Relaxed surfaces of Cs2CrH5 (P4/mmm)

Miller indices refer to the conventional cell with roughly a = 6.7 Å, c = 3.8 Å. A slab's termination, or an adsorbate's site, needn't be the most stable one. Unless it was free, the lattice is the bulk crystal's, which may come from another functional.

A (100) slab (4 Cr, 8 Cs and 20 H atoms), relaxed in r2SCAN:
32
Lattice="6.6513 0 0 0 7.5506 0 0 0 29.6825" pbc="T T F"
Cs 0 1.887 8.494
H 1.246 0.08 10.293
H 5.405 0.08 10.293
H 1.246 3.695 10.293
H 5.406 3.695 10.293
Cs 3.326 5.663 11.275
Cr 0 3.791 11.513
H 0 5.663 11.487
Cr 0 7.535 11.513
H 0 1.887 11.556
Cs 3.326 1.888 11.766
H 1.225 3.825 12.745
H 5.426 3.825 12.745
H 1.225 7.501 12.745
H 5.426 7.501 12.745
Cs 0 5.663 14.832
Cs 0 1.888 14.851
H 1.225 0.05 16.937
H 5.426 0.05 16.937
H 1.225 3.726 16.937
H 5.426 3.726 16.937
Cs 3.326 5.663 17.917
H 0 5.663 18.127
Cr 0 0.015 18.17
H 0 1.888 18.195
Cr 0 3.76 18.17
Cs 3.326 1.888 18.408
H 1.246 3.855 19.39
H 5.406 3.855 19.39
H 1.246 7.47 19.389
H 5.405 7.47 19.389
Cs 0 5.663 21.189

A (100) slab with CO added as an adsorbate (1 C, 4 Cr, 8 Cs, 20 H and 1 O atoms, net moment 2 μB), relaxed in r2SCAN with the first 17 atoms held:
34
Lattice="6.6513 0 0 0 7.5506 0 0 0 29.6825" pbc="T T F"
Cs 0 1.887 7.244
H 1.246 0.08 9.043
H 5.405 0.08 9.043
H 1.246 3.695 9.043
H 5.406 3.695 9.043
Cs 3.326 5.663 10.025
H 0 5.663 10.237
H 0 1.887 10.306
Cr 0 3.791 10.263
Cr 0 7.535 10.263
Cs 3.326 1.888 10.516
H 1.225 3.825 11.495
H 5.426 3.825 11.495
H 1.225 7.501 11.495
H 5.426 7.501 11.495
Cs 0 1.888 13.601
Cs 0 5.663 13.582
H 0.955 3.673 15.693
H 5.73 3.68 15.672
H 1.22 0.383 15.966
H 5.435 0.381 15.967
H 6.645 1.881 16.186
Cs 3.316 5.729 16.301
Cr 6.649 3.44 16.999
H 6.637 5.135 16.983
Cr 6.651 0.531 17.16
H 5.095 3.788 17.428
H 1.531 3.812 17.506
H 1.255 7.342 17.966
H 5.394 7.345 17.96
Cs 3.323 1.807 18.219
C 6.632 1.764 18.395
O 6.597 2.725 19.192
Cs 6.646 5.557 19.752

A (100) slab with CO added as an adsorbate (1 C, 4 Cr, 8 Cs, 20 H and 1 O atoms, net moment 2 μB), relaxed in r2SCAN with the first 17 atoms held:
34
Lattice="6.6513 0 0 0 7.5506 0 0 0 29.6825" pbc="T T F"
Cs 0 1.887 7.244
H 1.246 0.08 9.043
H 5.405 0.08 9.043
H 1.246 3.695 9.043
H 5.406 3.695 9.043
Cs 3.326 5.663 10.025
H 0 5.663 10.237
H 0 1.887 10.306
Cr 0 3.791 10.263
Cr 0 7.535 10.263
Cs 3.326 1.888 10.516
H 1.225 3.825 11.495
H 5.426 3.825 11.495
H 1.225 7.501 11.495
H 5.426 7.501 11.495
Cs 0 1.888 13.601
Cs 0 5.663 13.582
H 0.648 3.614 15.667
H 5.812 7.538 15.741
H 5.613 3.871 15.793
H 1.233 0.692 15.963
H 5.947 2.128 16.215
Cs 3.283 5.922 16.29
Cr 6.527 3.466 17.05
Cr 6.607 0.724 17.087
H 1.395 3.943 17.177
H 6.633 5.074 17.158
H 5.096 4.042 17.602
H 1.093 7.285 17.877
H 5.315 7.481 17.864
Cs 3.22 1.959 18.259
C 0.068 2.076 18.37
O 0.206 3.005 19.203
Cs 6.433 5.784 19.764

A (100) slab (4 Cr, 8 Cs and 20 H atoms), relaxed in r2SCAN with the first 17 atoms held:
32
Lattice="6.6513 0 0 0 7.5506 0 0 0 29.6825" pbc="T T F"
Cs 0 1.887 7.244
H 1.246 0.08 9.043
H 5.405 0.08 9.043
H 1.246 3.695 9.043
H 5.406 3.695 9.043
Cs 3.326 5.663 10.025
H 0 5.663 10.237
H 0 1.887 10.306
Cr 0 3.791 10.263
Cr 0 7.535 10.263
Cs 3.326 1.888 10.516
H 1.225 3.825 11.495
H 5.426 3.825 11.495
H 1.225 7.501 11.495
H 5.426 7.501 11.495
Cs 0 1.888 13.601
Cs 0 5.663 13.582
H 5.597 3.345 15.845
H 1.086 4.214 15.778
H 5.546 0.602 15.95
H 0.92 7.105 15.932
H 1.153 1.912 16.266
Cs 3.573 5.771 16.479
Cr 0.27 3.307 16.962
Cr 0.22 0.613 17.058
Cs 3.674 1.993 17.819
H 5.847 4.327 17.817
H 1.541 3.842 18.036
H 5.763 7.232 17.99
H 1.516 0.118 18.132
H 6.46 2.012 18.104
Cs 0.457 5.692 19.8

A (100) slab (4 Cr, 8 Cs and 20 H atoms), relaxed in RPBE:
32
Lattice="6.8235 0 0 0 7.7571 0 0 0 30.0271" pbc="T T F"
Cs 0 1.939 8.56
H 1.258 0.094 10.371
H 5.565 0.094 10.371
H 1.258 3.785 10.371
H 5.565 3.785 10.371
Cs 3.412 5.818 11.21
Cr 0 3.891 11.601
H 0 5.818 11.563
Cr 0 7.745 11.601
H 0 1.939 11.659
Cs 3.412 1.939 11.921
H 1.238 3.929 12.841
H 5.585 3.929 12.841
H 1.238 7.706 12.842
H 5.585 7.706 12.842
Cs 0 5.818 14.964
Cs 0 1.939 15.063
H 1.238 0.051 17.185
H 5.585 0.051 17.185
H 1.238 3.828 17.186
H 5.585 3.828 17.186
Cs 3.412 5.818 18.106
Cr 0 0.012 18.426
Cr 0 3.867 18.426
H 0 5.818 18.368
H 0 1.939 18.464
Cs 3.412 1.939 18.817
H 1.258 3.973 19.656
H 5.565 3.973 19.656
H 1.258 7.663 19.656
H 5.565 7.663 19.656
Cs 0 5.818 21.467

A (100) slab with H added as an adsorbate (4 Cr, 8 Cs and 21 H atoms, net moment 1 μB), relaxed in RPBE with the first 27 atoms held:
33
Lattice="6.8235 0 0 0 7.7571 0 0 0 30.0271" pbc="T T F"
Cs 0 1.939 7.31
H 1.258 0.094 9.121
H 5.565 0.094 9.121
H 1.258 3.785 9.121
H 5.565 3.785 9.121
Cs 3.412 5.818 9.96
H 0 5.818 10.313
H 0 1.939 10.409
Cr 0 3.891 10.351
Cr 0 7.745 10.351
Cs 3.412 1.939 10.671
H 1.238 3.929 11.591
H 5.585 3.929 11.591
H 1.238 7.706 11.592
H 5.585 7.706 11.592
Cs 0 5.818 13.714
Cs 0 1.939 13.813
H 1.238 0.051 15.935
H 5.585 0.051 15.935
H 1.238 3.828 15.936
H 5.585 3.828 15.936
Cs 3.412 5.818 16.856
H 0 5.818 17.118
Cr 0 0.012 17.176
H 0 1.939 17.214
Cr 0 3.867 17.176
Cs 3.412 1.939 17.567
H 5.367 7.548 17.975
H 1.455 7.552 17.982
H 1.257 3.967 18.414
H 5.568 3.967 18.415
H 6.816 0.431 18.736
Cs 0.003 5.829 20.144

A (001) slab (8 Cr, 16 Cs and 40 H atoms), relaxed in r2SCAN+rVV10 with the first 26 atoms held:
64
Lattice="6.5857 0 0 0 13.1715 0 0 0 31.394" pbc="T T F"
Cr 0 0 13.82
H 1.23 1.23 13.82
H 5.356 1.23 13.82
H 1.23 5.356 13.82
H 5.356 5.356 13.82
Cr 0 6.586 13.82
H 1.23 7.816 13.82
H 5.356 7.816 13.82
H 1.23 11.941 13.82
H 5.356 11.941 13.82
H 0 0 15.697
Cs 3.293 0 15.697
Cs 0 3.293 15.697
H 0 6.586 15.697
Cs 3.293 6.586 15.697
Cs 0 9.879 15.697
Cr 0 0 17.574
H 1.23 1.23 17.574
H 5.356 1.23 17.574
H 1.23 5.356 17.574
H 5.356 5.356 17.574
Cr 0 6.586 17.574
H 1.23 7.816 17.574
H 5.356 7.816 17.574
H 1.23 11.941 17.574
H 5.356 11.941 17.574
Cs 3.293 6.586 8.223
Cs 3.293 0 8.291
H 0 6.586 8.338
H 1.235 1.173 9.99
H 5.351 1.173 9.99
H 1.278 5.381 10.027
H 5.308 5.381 10.027
Cr 0 6.586 10.039
H 1.278 7.79 10.027
H 5.308 7.79 10.027
H 1.235 11.999 9.99
H 5.351 11.999 9.99
Cr 0 0 10.266
Cs 0 3.419 11.766
Cs 0 9.753 11.766
H 0 0 11.969
Cs 3.293 0 12.042
H 0 6.586 12.009
Cs 3.293 6.586 11.953
H 0 0 19.37
Cs 0 3.246 19.403
Cs 0 9.926 19.403
H 0 6.586 19.453
Cs 3.293 0 19.621
Cs 3.293 6.586 19.606
Cr 0 6.586 21.184
Cr 0 0 21.258
H 1.198 1.27 21.29
H 5.388 1.27 21.29
H 1.198 11.902 21.29
H 5.388 11.902 21.29
H 1.18 5.349 21.444
H 5.406 5.349 21.444
H 1.18 7.823 21.444
H 5.406 7.823 21.444
H 0 0 22.978
Cs 0 2.962 23.175
Cs 0 10.21 23.175

A (111) slab (8 Cr, 16 Cs and 40 H atoms), relaxed in r2SCAN+rVV10:
64
Lattice="9.3136 0 0 0 11.9624 0 0 0 28.0695" pbc="T T F"
H 0 10.76 8.543
H 0 1.255 8.659
H 4.657 7.375 8.692
Cs 2.226 2.788 9.546
Cs 7.088 2.788 9.546
Cs 2.293 9.013 9.459
Cs 7.02 9.013 9.459
H 2.942 5.971 9.664
H 6.372 5.971 9.664
Cr 4.657 6.121 9.834
Cr 0 11.901 9.784
H 1.755 11.908 9.787
H 7.558 11.908 9.787
H 4.657 4.55 10.622
H 0 10.511 10.885
H 0 1.219 11.209
H 4.657 7.163 11.19
H 0 3.699 11.407
H 4.657 9.66 11.434
H 1.743 2.369 12.515
H 7.571 2.369 12.515
H 2.92 8.321 12.527
H 6.394 8.321 12.527
Cr 0 2.371 12.557
Cs 2.322 5.308 12.581
Cs 6.992 5.308 12.581
Cr 4.657 8.352 12.58
Cs 2.3 11.286 12.619
Cs 7.014 11.286 12.619
H 0 1.044 13.668
H 4.657 6.989 13.661
H 0 3.562 14.045
H 4.657 9.485 14.025
H 4.657 0.041 14.402
H 0 6.059 14.408
Cs 2.357 1.762 15.45
Cs 6.957 1.762 15.45
Cr 0 4.696 15.49
H 1.737 4.727 15.542
H 7.576 4.727 15.542
Cs 2.335 7.739 15.488
Cs 6.979 7.739 15.488
Cr 4.657 10.677 15.513
H 2.914 10.678 15.554
H 6.4 10.678 15.554
H 0 3.387 16.636
H 4.657 9.348 16.663
H 0 5.884 16.879
H 4.657 11.828 16.86
H 4.657 2.537 17.184
H 0 8.497 17.448
Cr 0 6.927 18.235
H 2.901 1.139 18.282
Cr 4.657 1.147 18.286
H 6.412 1.139 18.282
H 1.715 7.077 18.406
H 7.599 7.077 18.406
Cs 2.431 10.26 18.523
Cs 6.883 10.26 18.523
Cs 2.364 4.035 18.611
Cs 6.95 4.035 18.611
H 0 5.673 19.378
H 4.657 11.792 19.41
H 4.657 2.288 19.527

A (100) slab (4 Cr, 8 Cs and 20 H atoms), relaxed in r2SCAN+rVV10:
32
Lattice="6.5857 0 0 0 7.507 0 0 0 29.5515" pbc="T T F"
Cs 0 1.876 8.463
H 1.244 0.077 10.261
H 5.341 0.077 10.261
H 1.244 3.676 10.261
H 5.342 3.676 10.261
Cs 3.293 5.63 11.273
H 0 1.877 11.524
Cr 0 3.77 11.479
H 0 5.63 11.455
Cr 0 7.491 11.479
Cs 3.293 1.877 11.742
H 1.224 3.804 12.712
H 5.362 3.804 12.712
H 1.224 7.456 12.712
H 5.362 7.456 12.712
Cs 0 1.877 14.78
Cs 0 5.63 14.772
H 1.224 0.051 16.839
H 5.362 0.051 16.839
H 1.224 3.703 16.84
H 5.362 3.703 16.84
Cs 3.293 5.63 17.81
H 0 5.63 18.028
Cr 0 0.016 18.073
H 0 1.877 18.096
Cr 0 3.737 18.073
Cs 3.293 1.877 18.278
H 1.244 3.831 19.291
H 5.342 3.831 19.291
H 1.244 7.43 19.29
H 5.341 7.43 19.29
Cs 0 5.631 21.088

A (110) slab (6 Cr, 12 Cs and 30 H atoms), relaxed in r2SCAN+rVV10:
48
Lattice="7.507 0 0 0 9.3136 0 0 0 30.3504" pbc="T T F"
Cs 1.876 2.564 8.366
Cs 5.631 6.749 8.366
H 0 4.657 8.765
H 3.754 4.657 8.764
H 0.07 2.917 10.525
H 3.683 2.917 10.523
Cr 0 4.657 10.513
H 1.877 4.663 10.53
Cr 3.754 4.657 10.512
H 5.63 4.651 10.53
H 3.824 6.396 10.523
H 7.437 6.396 10.525
H 0 4.657 12.25
H 3.754 4.657 12.248
Cs 5.63 2.266 12.745
Cs 1.877 7.047 12.745
Cs 1.877 2.401 12.947
Cs 5.63 6.913 12.947
H 0 0 13.434
H 3.754 0 13.434
Cr 0 0 15.175
H 1.877 0.04 15.175
Cr 3.754 0 15.175
H 3.803 1.74 15.175
H 7.458 1.74 15.175
H 0.049 7.574 15.175
H 3.704 7.574 15.175
H 5.63 9.274 15.175
H 0 0 16.916
H 3.754 0 16.916
Cs 1.877 2.401 17.404
Cs 5.63 6.913 17.404
Cs 5.63 2.266 17.605
Cs 1.877 7.047 17.605
H 0 4.657 18.101
H 3.754 4.657 18.102
H 0.07 2.917 19.825
H 3.683 2.917 19.828
Cr 0 4.657 19.837
H 1.877 4.663 19.82
Cr 3.754 4.657 19.838
H 5.63 4.651 19.82
H 3.824 6.396 19.828
H 7.437 6.396 19.825
H 0 4.657 21.586
H 3.754 4.657 21.586
Cs 1.876 2.564 21.985
Cs 5.631 6.749 21.985

A (111) slab (8 Cr, 16 Cs and 40 H atoms), relaxed in r2SCAN+rVV10 with the first 26 atoms held:
64
Lattice="9.3136 0 0 0 11.9624 0 0 0 27.7001" pbc="T T F"
Cs 2.328 1.72 12.574
Cs 6.985 1.72 12.574
Cr 0 4.711 12.574
H 1.74 4.711 12.574
H 7.574 4.711 12.574
Cs 2.328 7.702 12.574
Cs 6.985 7.702 12.574
H 2.917 10.692 12.574
Cr 4.657 10.692 12.574
H 6.397 10.692 12.574
H 0 3.356 13.665
H 4.657 9.338 13.665
H 0 5.889 14.035
H 4.657 11.87 14.035
H 4.657 2.44 14.404
H 0 8.421 14.404
H 2.917 1.085 15.496
Cr 4.657 1.085 15.496
H 6.397 1.085 15.496
Cs 2.328 4.076 15.496
Cs 6.985 4.076 15.496
Cr 0 7.067 15.496
H 1.74 7.067 15.496
H 7.574 7.067 15.496
Cs 2.328 10.057 15.496
Cs 6.985 10.057 15.496
H 0 1.178 8.588
H 4.657 7.159 8.588
H 0 3.607 8.687
H 4.657 9.589 8.687
Cs 2.302 5.287 9.436
Cs 7.012 5.287 9.436
Cs 2.355 11.268 9.436
Cs 6.959 11.268 9.436
Cr 0 2.315 9.801
H 1.738 2.313 9.782
H 7.575 2.313 9.782
H 2.918 8.294 9.782
Cr 4.657 8.296 9.801
H 6.395 8.294 9.782
H 0 0.931 10.899
H 4.657 6.913 10.899
H 0 3.571 11.223
H 4.657 9.552 11.223
H 4.657 0.058 11.452
H 0 6.039 11.452
H 0 5.756 16.677
H 4.657 11.738 16.677
H 4.657 2.264 16.902
H 0 8.245 16.902
H 4.657 4.908 17.479
H 0 10.889 17.479
Cr 4.657 3.354 18.298
Cr 0 9.336 18.298
Cs 2.385 0.563 18.464
Cs 6.928 0.563 18.464
H 2.929 3.503 18.476
H 6.384 3.503 18.476
Cs 2.271 6.544 18.464
Cs 7.042 6.544 18.464
H 1.728 9.484 18.476
H 7.586 9.484 18.476
H 4.657 2.092 19.467
H 0 8.074 19.467

A (101) slab (8 Cr, 16 Cs and 40 H atoms), relaxed in r2SCAN+rVV10:
64
Lattice="6.5857 0 0 0 15.1606 0 0 0 29.4241" pbc="T T F"
Cs 3.293 14.408 8.143
H 0 14.256 8.404
H 1.259 1.023 9.269
H 5.327 1.023 9.269
H 1.197 8.675 9.325
H 5.389 8.675 9.325
Cs 0 11.33 9.722
Cs 0 3.633 9.758
Cr 0 15.131 9.875
Cr 0 7.677 10.026
H 1.184 6.456 10.375
H 5.401 6.456 10.375
H 1.269 14.038 10.425
H 5.317 14.038 10.425
Cs 3.293 8.318 11.368
H 0 0.929 11.543
Cs 3.293 0.856 11.564
H 0 8.482 11.55
H 1.221 10.486 12.418
H 5.364 10.486 12.418
H 1.227 2.92 12.466
H 5.358 2.92 12.466
Cr 0 1.857 13.105
Cs 0 5.618 13.08
Cr 0 9.448 13.098
Cs 0 13.222 13.069
H 1.226 0.799 13.736
H 5.36 0.799 13.736
H 1.225 8.373 13.697
H 5.361 8.373 13.697
Cs 3.293 10.363 14.648
H 0 2.79 14.736
H 0 10.367 14.688
Cs 3.293 2.793 14.776
H 1.225 4.783 15.727
H 5.361 4.783 15.727
H 1.226 12.358 15.688
H 5.36 12.358 15.688
Cr 0 3.708 16.326
Cs 0 7.539 16.344
Cr 0 11.3 16.319
Cs 0 15.094 16.355
H 1.221 2.67 17.006
H 5.364 2.67 17.006
H 1.227 10.236 16.958
H 5.358 10.236 16.958
H 0 4.675 17.874
H 0 12.228 17.881
Cs 3.293 12.301 17.86
Cs 3.293 4.838 18.056
H 1.184 6.7 19.049
H 5.401 6.7 19.049
H 1.269 14.279 19
H 5.317 14.279 19
Cr 0 5.479 19.398
Cr 0 13.186 19.55
Cs 0 1.826 19.703
Cs 0 9.523 19.666
H 1.197 4.481 20.099
H 5.389 4.481 20.099
H 1.259 12.133 20.155
H 5.327 12.133 20.155
H 0 14.061 21.02
Cs 3.293 13.909 21.281

A (101) slab (8 Cr, 16 Cs and 40 H atoms), relaxed in r2SCAN+rVV10 with the first 24 atoms held:
64
Lattice="6.5857 0 0 0 15.1606 0 0 0 28.4028" pbc="T T F"
Cr 0 3.717 12.06
Cs 0 7.507 12.06
Cr 0 11.298 12.06
Cs 0 15.088 12.06
H 1.23 2.648 12.669
H 5.356 2.648 12.669
H 1.23 10.229 12.669
H 5.356 10.229 12.669
H 0 4.647 13.691
Cs 3.293 4.647 13.691
H 0 12.227 13.691
Cs 3.293 12.227 13.691
H 1.23 6.645 14.712
H 5.356 6.645 14.712
H 1.23 14.225 14.712
H 5.356 14.225 14.712
Cs 0 1.786 15.321
Cr 0 5.576 15.321
Cs 0 9.366 15.321
Cr 0 13.156 15.321
H 1.23 4.507 15.93
H 5.356 4.507 15.93
H 1.23 12.087 15.93
H 5.356 12.087 15.93
H 1.191 2.962 8.314
H 5.395 2.962 8.314
H 1.191 10.542 8.314
H 5.395 10.542 8.314
Cs 0 5.596 8.645
Cs 0 13.176 8.645
Cr 0 1.964 9.011
Cr 0 9.544 9.011
H 1.19 0.753 9.372
H 5.396 0.753 9.372
H 1.19 8.333 9.372
H 5.396 8.333 9.372
Cs 3.293 2.643 10.333
Cs 3.293 10.223 10.333
H 0 2.776 10.523
H 0 10.356 10.523
H 1.217 4.77 11.399
H 5.368 4.77 11.399
H 1.217 12.35 11.399
H 5.368 12.35 11.399
H 0 6.499 16.9
Cs 3.293 6.586 16.871
H 0 14.079 16.9
Cs 3.293 14.167 16.871
H 1.263 0.992 17.997
H 5.323 0.992 17.997
H 1.263 8.573 17.997
H 5.323 8.573 17.997
Cs 0 3.782 18.621
Cr 0 7.48 18.561
Cs 0 11.362 18.621
Cr 0 15.061 18.561
H 1.261 6.428 19.182
H 5.324 6.428 19.182
H 1.261 14.008 19.182
H 5.324 14.008 19.182
H 0 0.799 20.022
H 0 8.379 20.022
Cs 3.293 0.681 20.24
Cs 3.293 8.261 20.24

A (201) slab (12 Cr, 24 Cs and 60 H atoms), relaxed in r2SCAN+rVV10:
96
Lattice="9.9863 0 0 0 13.1715 0 0 0 31.232" pbc="T T F"
Cs 4.338 9.927 8.1
Cs 8.856 13.164 8.222
H 4.29 12.912 8.546
H 6.371 1.079 8.629
H 4.352 6.859 8.565
H 6.466 11.776 8.618
H 6.43 7.963 8.687
Cr 5.637 13.003 9.579
Cr 5.604 6.835 9.686
H 4.825 5.478 10.436
H 4.851 1.045 10.535
H 4.77 7.974 10.545
H 4.824 11.727 10.499
Cs 6.8 3.234 10.641
Cs 1.905 6.407 10.588
Cs 2.136 0.112 10.695
H 7.036 6.645 10.845
Cs 7.133 9.851 10.823
H 7.158 13.072 10.756
H 9.28 1.23 10.884
H 9.385 11.945 10.906
H 9.159 5.288 11.002
H 9.296 7.761 11.071
Cr 8.555 13.151 11.888
Cr 8.45 6.544 11.97
H 7.713 1.187 12.8
H 7.614 5.307 12.889
H 7.692 7.786 12.939
H 7.811 11.93 12.859
H 0.001 0.015 13.11
Cs 9.838 3.263 13.137
H 9.898 6.499 13.166
Cs 4.86 6.57 13.236
Cs 9.96 9.838 13.154
Cs 4.966 13.031 13.216
H 2.113 5.3 13.435
H 2.106 7.743 13.424
H 2.173 11.922 13.426
H 2.2 1.212 13.451
Cr 1.302 6.525 14.376
Cr 1.37 13.151 14.364
H 0.55 1.205 15.282
H 0.495 5.288 15.294
H 0.497 7.759 15.3
H 0.543 11.925 15.274
Cs 2.741 3.251 15.622
H 2.711 6.539 15.642
H 2.758 13.125 15.639
Cs 7.761 13.145 15.624
Cs 7.695 6.558 15.66
Cs 2.729 9.837 15.659
H 4.972 1.175 15.98
H 4.926 5.339 16.008
H 4.919 7.791 15.998
H 4.975 11.875 15.986
Cr 4.099 6.567 16.917
Cr 4.168 13.111 16.905
H 3.269 7.799 17.829
H 3.358 11.886 17.846
H 3.365 1.158 17.857
H 3.298 5.337 17.856
Cs 0.611 13.16 18.047
Cs 5.499 3.253 18.126
Cs 0.503 6.436 18.067
Cs 5.621 9.85 18.14
H 5.559 13.086 18.114
H 5.469 6.603 18.17
H 7.765 1.203 18.345
H 7.644 5.345 18.425
H 7.843 11.897 18.394
H 7.744 7.773 18.48
Cr 7.005 13.132 19.313
Cr 6.9 6.567 19.394
H 6.157 1.177 20.21
H 6.294 11.875 20.278
H 8.415 0.059 20.443
H 6.067 5.364 20.377
H 6.175 7.82 20.395
Cs 8.314 3.269 20.468
H 8.295 6.488 20.527
Cs 3.332 6.703 20.586
Cs 8.657 9.822 20.637
H 0.694 1.395 20.733
H 0.615 7.63 20.744
Cs 3.562 12.993 20.695
H 0.644 5.142 20.788
H 0.644 12.069 20.846
Cr 9.853 0.255 21.596
Cr 9.817 6.42 21.704
H 9.027 1.382 22.598
H 1.121 0.282 22.712
H 8.986 5.196 22.67
H 1.178 6.331 22.737
H 9.085 7.67 22.652
Cs 6.597 6.591 23.062
Cs 1.131 3.346 23.189

A (001) slab (8 Cr, 16 Cs and 40 H atoms), relaxed in r2SCAN+rVV10 with the first 26 atoms held:
64
Lattice="6.5857 0 0 0 13.1715 0 0 0 31.394" pbc="T T F"
Cr 0 0 13.82
H 1.23 1.23 13.82
H 5.356 1.23 13.82
H 1.23 5.356 13.82
H 5.356 5.356 13.82
Cr 0 6.586 13.82
H 1.23 7.816 13.82
H 5.356 7.816 13.82
H 1.23 11.941 13.82
H 5.356 11.941 13.82
H 0 0 15.697
Cs 3.293 0 15.697
Cs 0 3.293 15.697
H 0 6.586 15.697
Cs 3.293 6.586 15.697
Cs 0 9.879 15.697
Cr 0 0 17.574
H 1.23 1.23 17.574
H 5.356 1.23 17.574
H 1.23 5.356 17.574
H 5.356 5.356 17.574
Cr 0 6.586 17.574
H 1.23 7.816 17.574
H 5.356 7.816 17.574
H 1.23 11.941 17.574
H 5.356 11.941 17.574
Cs 0 9.984 8.211
Cs 3.293 0.484 8.262
H 0 13.058 8.348
H 1.201 7.926 9.949
H 5.385 7.926 9.949
H 1.279 11.864 9.997
H 5.307 11.864 9.997
H 1.234 1.127 10.084
H 5.351 1.127 10.084
H 1.183 5.487 10.114
H 5.403 5.487 10.114
Cr 0 13.09 10.079
Cr 0 6.686 10.269
Cs 0 3.261 11.753
Cs 3.293 6.634 11.801
H 0 6.65 11.99
Cs 0 9.911 12.006
H 0 13.115 11.986
Cs 3.293 13.104 11.986
H 0 0.065 19.404
Cs 0 3.325 19.389
H 0 6.529 19.408
Cs 3.293 6.518 19.408
Cs 3.293 0.049 19.593
Cs 0 9.846 19.641
Cr 0 0.1 21.125
Cr 0 6.505 21.315
H 1.234 7.713 21.31
H 5.351 7.713 21.31
H 1.183 12.072 21.28
H 5.402 12.072 21.28
H 1.201 1.34 21.445
H 5.385 1.34 21.445
H 1.279 5.278 21.398
H 5.307 5.278 21.398
H 0 6.473 23.046
Cs 3.293 7.07 23.132
Cs 0 3.398 23.183

A (100) slab (6 Cr, 12 Cs and 30 H atoms), relaxed in r2SCAN+rVV10 with the first 18 atoms held:
48
Lattice="6.5857 0 0 0 7.507 0 0 0 36.1372" pbc="T T F"
Cs 0 1.877 14.776
Cs 0 5.63 14.776
H 1.23 0 16.838
H 5.356 0 16.838
H 1.23 3.754 16.838
H 5.356 3.754 16.838
Cr 0 0 18.069
H 0 1.877 18.069
Cs 3.293 1.877 18.069
Cr 0 3.754 18.069
H 0 5.63 18.069
Cs 3.293 5.63 18.069
H 1.23 0 19.299
H 5.356 0 19.299
H 1.23 3.754 19.299
H 5.356 3.754 19.299
Cs 0 1.877 21.361
Cs 0 5.63 21.361
Cs 0 1.877 8.463
H 1.244 0.078 10.261
H 5.342 0.078 10.261
H 1.244 3.676 10.261
H 5.342 3.676 10.261
Cs 3.293 5.63 11.273
H 0 1.877 11.524
Cr 0 3.77 11.479
H 0 5.63 11.455
Cr 0 7.491 11.479
Cs 3.293 1.877 11.742
H 1.224 3.804 12.712
H 5.362 3.804 12.712
H 1.224 7.456 12.712
H 5.362 7.456 12.712
H 1.224 0.051 23.425
H 5.362 0.051 23.425
H 1.224 3.703 23.425
H 5.362 3.703 23.425
Cs 3.293 5.63 24.395
H 0 5.63 24.613
Cr 0 0.016 24.658
H 0 1.877 24.682
Cr 0 3.737 24.658
Cs 3.293 1.877 24.864
H 1.244 3.831 25.876
H 5.342 3.831 25.876
H 1.244 7.429 25.876
H 5.342 7.429 25.876
Cs 0 5.63 27.674
